Relaxed structures from a DFT study of these cases:
- Ag (Fm-3m)
- pseudomorphic Ag on Pd(111)

They can include metastable forms and reference structures, such as a clean host or a free molecule. Learned potentials proposed many of the starting structures, and made any amorphous part.

A clean slab (Pd8, net moment 3.5 μB), relaxed in r2SCAN+rVV10 with the first 2 atoms held:
8
Lattice="2.7509 0 0 1.3755 2.3824 0 0 0 37.7" pbc="T T F"
Pd 1.375 0.794 2
Pd 2.751 1.588 4.246
Pd 0 0 6.486
Pd 1.375 0.794 8.736
Pd 2.751 1.588 10.987
Pd 0 0 13.237
Pd 1.375 0.794 15.477
Pd 2.751 1.588 17.73

Whole layers (AgPd8, net moment 3.2 μB), relaxed in r2SCAN+rVV10 with the first 2 atoms held:
9
Lattice="2.7509 0 0 1.3755 2.3824 0 0 0 37.7" pbc="T T F"
Pd 1.375 0.794 2
Pd 2.751 1.588 4.246
Pd 0 0 6.487
Pd 1.375 0.794 8.736
Pd 2.751 1.589 10.988
Pd 2.75 0 13.237
Pd 1.375 0.794 15.489
Pd 2.75 1.589 17.763
Ag 2.75 0 20.093

Whole layers (AgPd8, net moment 3.1 μB), relaxed in r2SCAN+rVV10 with the first 2 atoms held:
9
Lattice="2.7509 0 0 1.3755 2.3824 0 0 0 37.7" pbc="T T F"
Pd 1.375 0.794 2
Pd 2.751 1.588 4.246
Pd 0 0 6.487
Pd 1.375 0.794 8.736
Pd 2.751 1.588 10.988
Pd 0 0 13.237
Pd 1.375 0.794 15.488
Pd 2.751 1.588 17.767
Ag 1.375 0.794 20.103

A clean slab (Pd8), relaxed in PBEsol with the first 2 atoms held:
8
Lattice="2.7403 0 0 1.3701 2.3732 0 0 0 37.5545" pbc="T T F"
Pd 1.37 0.791 1.992
Pd 2.74 1.582 4.23
Pd 0 0 6.46
Pd 1.37 0.791 8.698
Pd 2.74 1.582 10.935
Pd 0 0 13.172
Pd 1.37 0.791 15.403
Pd 2.74 1.582 17.647

Whole layers (AgPd8), relaxed in PBEsol with the first 2 atoms held:
9
Lattice="2.7403 0 0 1.3701 2.3732 0 0 0 37.5545" pbc="T T F"
Pd 1.37 0.791 1.992
Pd 2.74 1.582 4.23
Pd 0 0 6.46
Pd 1.37 0.791 8.694
Pd 2.74 1.582 10.929
Pd 0 0 13.165
Pd 1.37 0.791 15.406
Pd 2.74 1.582 17.663
Ag 0 0 19.978

A clean slab (Pd8, net moment 1.3 μB), relaxed in rev-vdW-DF2 with the first 2 atoms held:
8
Lattice="2.769 0 0 1.3845 2.3981 0 0 0 37.9481" pbc="T T F"
Pd 1.385 0.799 2.013
Pd 2.769 1.599 4.274
Pd 0 0 6.528
Pd 1.385 0.799 8.79
Pd 2.769 1.599 11.051
Pd 0 0 13.312
Pd 1.385 0.799 15.566
Pd 2.769 1.599 17.836

Whole layers (AgPd8), relaxed in rev-vdW-DF2 with the first 2 atoms held:
9
Lattice="2.769 0 0 1.3845 2.3981 0 0 0 37.9481" pbc="T T F"
Pd 1.385 0.799 2.013
Pd 2.769 1.599 4.274
Pd 0 0 6.527
Pd 1.385 0.799 8.785
Pd 2.769 1.599 11.044
Pd 0 0 13.304
Pd 1.385 0.799 15.569
Pd 2.769 1.599 17.851
Ag 1.385 2.398 20.197

A clean slab (Pd8, net moment 2.7 μB), relaxed in RPBE with the first 2 atoms held:
8
Lattice="2.8144 0 0 1.4072 2.4373 0 0 0 38.5694" pbc="T T F"
Pd 1.407 0.812 2.046
Pd 2.814 1.625 4.344
Pd 0 0 6.634
Pd 1.407 0.812 8.934
Pd 2.814 1.625 11.235
Pd 0 0 13.536
Pd 1.407 0.812 15.825
Pd 2.814 1.625 18.129

Whole layers (AgPd8, net moment 2.2 μB), relaxed in RPBE with the first 2 atoms held:
9
Lattice="2.8144 0 0 1.4072 2.4373 0 0 0 38.5694" pbc="T T F"
Pd 1.407 0.812 2.046
Pd 2.814 1.625 4.344
Pd 0 0 6.633
Pd 1.407 0.812 8.931
Pd 2.815 1.625 11.23
Pd 1.407 2.437 13.529
Pd 1.408 0.812 15.831
Pd 2.815 1.625 18.154
Ag 1.408 2.437 20.545

Whole layers (Ag2Pd8, net moment 3.1 μB), relaxed in r2SCAN+rVV10 with the first 2 atoms held:
10
Lattice="2.7509 0 0 1.3755 2.3824 0 0 0 37.7" pbc="T T F"
Pd 1.375 0.794 2
Pd 2.751 1.588 4.246
Pd 0.001 0.001 6.486
Pd 1.377 0.796 8.735
Pd 2.753 1.592 10.985
Pd 0.003 0.004 13.234
Pd 1.378 0.799 15.489
Pd 2.754 1.594 17.757
Ag 0.003 0.006 20.078
Ag 1.379 0.801 22.529

Whole layers (Ag2Pd8, net moment 3.1 μB), relaxed in r2SCAN+rVV10 with the first 2 atoms held:
10
Lattice="2.7509 0 0 1.3755 2.3824 0 0 0 37.7" pbc="T T F"
Pd 1.375 0.794 2
Pd 2.751 1.588 4.246
Pd 1.376 2.382 6.486
Pd 1.378 0.793 8.735
Pd 2.754 1.587 10.986
Pd 1.38 2.381 13.235
Pd 1.38 0.792 15.49
Pd 2.756 1.586 17.757
Ag 1.381 2.38 20.082
Ag 2.756 1.586 22.537

Whole layers (Ag2Pd8), relaxed in PBEsol with the first 2 atoms held:
10
Lattice="2.7403 0 0 1.3701 2.3732 0 0 0 37.5545" pbc="T T F"
Pd 1.37 0.791 1.992
Pd 2.74 1.582 4.23
Pd 0.001 0.001 6.459
Pd 1.371 0.793 8.694
Pd 2.742 1.585 10.93
Pd 0.002 0.004 13.167
Pd 1.373 0.795 15.411
Pd 2.743 1.587 17.663
Ag 0.003 0.005 19.974
Ag 1.373 0.796 22.397

Whole layers (Ag2Pd8), relaxed in rev-vdW-DF2 with the first 2 atoms held:
10
Lattice="2.769 0 0 1.3845 2.3981 0 0 0 37.9481" pbc="T T F"
Pd 1.385 0.799 2.013
Pd 2.769 1.599 4.274
Pd 0 0.001 6.527
Pd 1.385 0.801 8.785
Pd 2.77 1.601 11.044
Pd 0.002 0.002 13.304
Pd 1.386 0.802 15.572
Pd 2.771 1.602 17.849
Ag 0.002 0.003 20.187
Ag 1.387 0.803 22.657

Whole layers (Ag2Pd8, net moment 2.2 μB), relaxed in RPBE with the first 2 atoms held:
10
Lattice="2.8144 0 0 1.4072 2.4373 0 0 0 38.5694" pbc="T T F"
Pd 1.407 0.812 2.046
Pd 2.814 1.625 4.344
Pd 1.406 2.435 6.632
Pd 1.405 0.808 8.93
Pd 2.811 1.618 11.229
Pd 1.403 2.429 13.527
Pd 1.402 0.802 15.832
Pd 2.809 1.614 18.149
Ag 1.401 2.426 20.531
Ag 1.401 0.801 23.083

Whole layers (Ag3Pd8, net moment 3.2 μB), relaxed in r2SCAN+rVV10 with the first 2 atoms held:
11
Lattice="2.7509 0 0 1.3755 2.3824 0 0 0 37.7" pbc="T T F"
Pd 1.375 0.794 2
Pd 2.751 1.588 4.246
Pd 1.375 2.382 6.487
Pd 1.375 0.793 8.736
Pd 2.75 1.586 10.986
Pd 1.374 2.379 13.235
Pd 1.373 0.79 15.489
Pd 2.748 1.583 17.756
Ag 1.372 2.377 20.085
Ag 1.372 0.787 22.509
Ag 2.747 1.581 24.956

Whole layers (Ag3Pd8, net moment 3.2 μB), relaxed in r2SCAN+rVV10 with the first 2 atoms held:
11
Lattice="2.7509 0 0 1.3755 2.3824 0 0 0 37.7" pbc="T T F"
Pd 1.375 0.794 2
Pd 2.751 1.588 4.246
Pd 0 0 6.487
Pd 1.376 0.794 8.736
Pd 2.751 1.589 10.986
Pd 0 0.001 13.235
Pd 1.376 0.795 15.489
Pd 2.752 1.59 17.756
Ag 0.002 0.002 20.085
Ag 1.378 0.797 22.511
Ag 0.003 0.004 24.963

Whole layers (Ag3Pd8), relaxed in PBEsol with the first 2 atoms held:
11
Lattice="2.7403 0 0 1.3701 2.3732 0 0 0 37.5545" pbc="T T F"
Pd 1.37 0.791 1.992
Pd 2.74 1.582 4.23
Pd 1.37 2.373 6.46
Pd 1.37 0.79 8.694
Pd 2.74 1.581 10.929
Pd 1.369 2.371 13.166
Pd 1.369 0.788 15.408
Pd 2.739 1.579 17.661
Ag 1.368 2.37 19.98
Ag 1.368 0.787 22.387
Ag 2.738 1.578 24.808

Whole layers (Ag3Pd8), relaxed in rev-vdW-DF2 with the first 2 atoms held:
11
Lattice="2.769 0 0 1.3845 2.3981 0 0 0 37.9481" pbc="T T F"
Pd 1.385 0.799 2.013
Pd 2.769 1.599 4.274
Pd 0 0 6.527
Pd 1.385 0.799 8.785
Pd 2.769 1.599 11.043
Pd 1.385 2.398 13.303
Pd 1.385 0.799 15.569
Pd 2.769 1.598 17.847
Ag 1.384 2.398 20.192
Ag 1.385 0.799 22.635
Ag 2.769 1.598 25.105

Whole layers (Ag3Pd8, net moment 2.3 μB), relaxed in RPBE with the first 2 atoms held:
11
Lattice="2.8144 0 0 1.4072 2.4373 0 0 0 38.5694" pbc="T T F"
Pd 1.407 0.812 2.046
Pd 2.814 1.625 4.344
Pd 0.001 0.002 6.632
Pd 1.41 0.816 8.93
Pd 2.818 1.631 11.228
Pd 0.005 0.008 13.526
Pd 1.413 0.821 15.829
Pd 2.82 1.634 18.146
Ag 0.006 0.009 20.539
Ag 1.413 0.822 23.052
Ag 2.82 1.634 25.598

Whole layers (AgPd8, net moment 2.8 μB), relaxed in r2SCAN+rVV10 with the first 2 atoms held:
9
Lattice="2.7509 0 0 1.3755 2.3824 0 0 0 37.7" pbc="T T F"
Pd 1.375 0.794 2
Pd 2.751 1.588 4.246
Pd 0 0 6.486
Pd 1.376 0.794 8.735
Pd 2.751 1.588 10.983
Pd 0 0 13.237
Pd 1.376 0.794 15.503
Ag 2.752 1.588 17.845
Pd 1.376 2.382 20.168

Whole layers (AgPd8, net moment 2.8 μB), relaxed in r2SCAN+rVV10 with the first 2 atoms held:
9
Lattice="2.7509 0 0 1.3755 2.3824 0 0 0 37.7" pbc="T T F"
Pd 1.375 0.794 2
Pd 2.751 1.588 4.246
Pd 0 0 6.486
Pd 1.375 0.794 8.735
Pd 2.751 1.589 10.983
Pd 0 0 13.237
Pd 1.375 0.794 15.503
Ag 2.751 1.589 17.849
Pd 1.375 0.794 20.176

Whole layers (AgPd8), relaxed in PBEsol with the first 2 atoms held:
9
Lattice="2.7403 0 0 1.3701 2.3732 0 0 0 37.5545" pbc="T T F"
Pd 1.37 0.791 1.992
Pd 2.74 1.582 4.23
Pd 0 0 6.46
Pd 1.37 0.791 8.694
Pd 2.74 1.582 10.928
Pd 0 0 13.17
Pd 1.37 0.791 15.421
Ag 2.74 1.582 17.752
Pd 0 0 20.061

Whole layers (AgPd8), relaxed in rev-vdW-DF2 with the first 2 atoms held:
9
Lattice="2.769 0 0 1.3845 2.3981 0 0 0 37.9481" pbc="T T F"
Pd 1.385 0.799 2.013
Pd 2.769 1.599 4.274
Pd 0 0 6.527
Pd 1.385 0.799 8.785
Pd 2.769 1.599 11.043
Pd 0 0 13.309
Pd 1.385 0.799 15.585
Ag 2.77 1.598 17.943
Pd 1.385 2.398 20.282

Whole layers (AgPd8, net moment 2 μB), relaxed in RPBE with the first 2 atoms held:
9
Lattice="2.8144 0 0 1.4072 2.4373 0 0 0 38.5694" pbc="T T F"
Pd 1.407 0.812 2.046
Pd 2.814 1.625 4.344
Pd 0 0 6.632
Pd 1.407 0.813 8.93
Pd 2.814 1.625 11.227
Pd 2.814 0 13.53
Pd 1.407 0.813 15.846
Ag 2.814 1.625 18.256
Pd 2.814 0 20.638
